Relaxed crystal structures

Nd3Mg4In4 (Immm), relaxed in r2SCAN+rVV10:
{"group": "Immm", "cell": {"a": 4.757, "b": 7.581, "c": 15.779}, "sites": [["Nd", "2a", 0, 0, 0], ["Nd", "4j", 0.5, 0, 0.3779], ["Mg", "8l", 0, 0.3047, 0.3282], ["In", "4h", 0, 0.1923, 0.5], ["In", "4i", 0, 0, 0.216]]}

HfRhZn (Cmcm), relaxed in r2SCAN+rVV10:
{"group": "Cmcm", "cell": {"a": 4.209, "b": 9.02, "c": 5.149}, "sites": [["Hf", "4c", 0, 0.2888, 0.25], ["Rh", "4c", 0, 0.5994, 0.25], ["Zn", "4a", 0, 0, 0]]}

HfRhZn (Pnma), relaxed in r2SCAN+rVV10:
{"group": "Pnma", "cell": {"a": 6.26, "b": 4.069, "c": 7.678}, "sites": [["Hf", "4c", 0.0399, 0.25, 0.6805], ["Zn", "4c", 0.1372, 0.25, 0.0562], ["Rh", "4c", 0.2369, 0.25, 0.3759]]}

RhAs (Pnma), relaxed in LDA:
{"group": "Pnma", "cell": {"a": 5.582, "b": 3.584, "c": 5.998}, "sites": [["Rh", "4c", 0.0027, 0.25, 0.1933], ["As", "4c", 0.1943, 0.25, 0.5872]]}

Y2Rh3In5 (Cmc21), relaxed in r2SCAN+rVV10:
{"group": "Cmc2_1", "cell": {"a": 4.414, "b": 26.091, "c": 7.184}, "sites": [["Y", "4a", 0, 0.0261, 0], ["Y", "4a", 0, 0.3243, 0.101], ["Rh", "4a", 0, 0.11, 0.7656], ["Rh", "4a", 0, 0.2702, 0.6122], ["Rh", "4a", 0, 0.4556, 0.7839], ["In", "4a", 0, 0.0974, 0.3847], ["In", "4a", 0, 0.2062, 0.906], ["In", "4a", 0, 0.2091, 0.3121], ["In", "4a", 0, 0.3738, 0.5405], ["In", "4a", 0, 0.4469, 0.1688]]}

YRhIn2 (Cmcm), no spin, relaxed in r2SCAN+rVV10:
{"group": "Cmcm", "cell": {"a": 4.358, "b": 10.119, "c": 7.75}, "sites": [["Y", "4c", 0, 0.4314, 0.25], ["Rh", "4c", 0, 0.7149, 0.25], ["In", "8f", 0, 0.1435, 0.0509]]}

Sc2Ni2Cu (Immm), relaxed in r2SCAN+rVV10:
{"group": "Immm", "cell": {"a": 3.988, "b": 5.096, "c": 7.414}, "sites": [["Sc", "4i", 0, 0, 0.2952], ["Ni", "4g", 0, 0.2707, 0], ["Cu", "2b", 0, 0.5, 0.5]]}
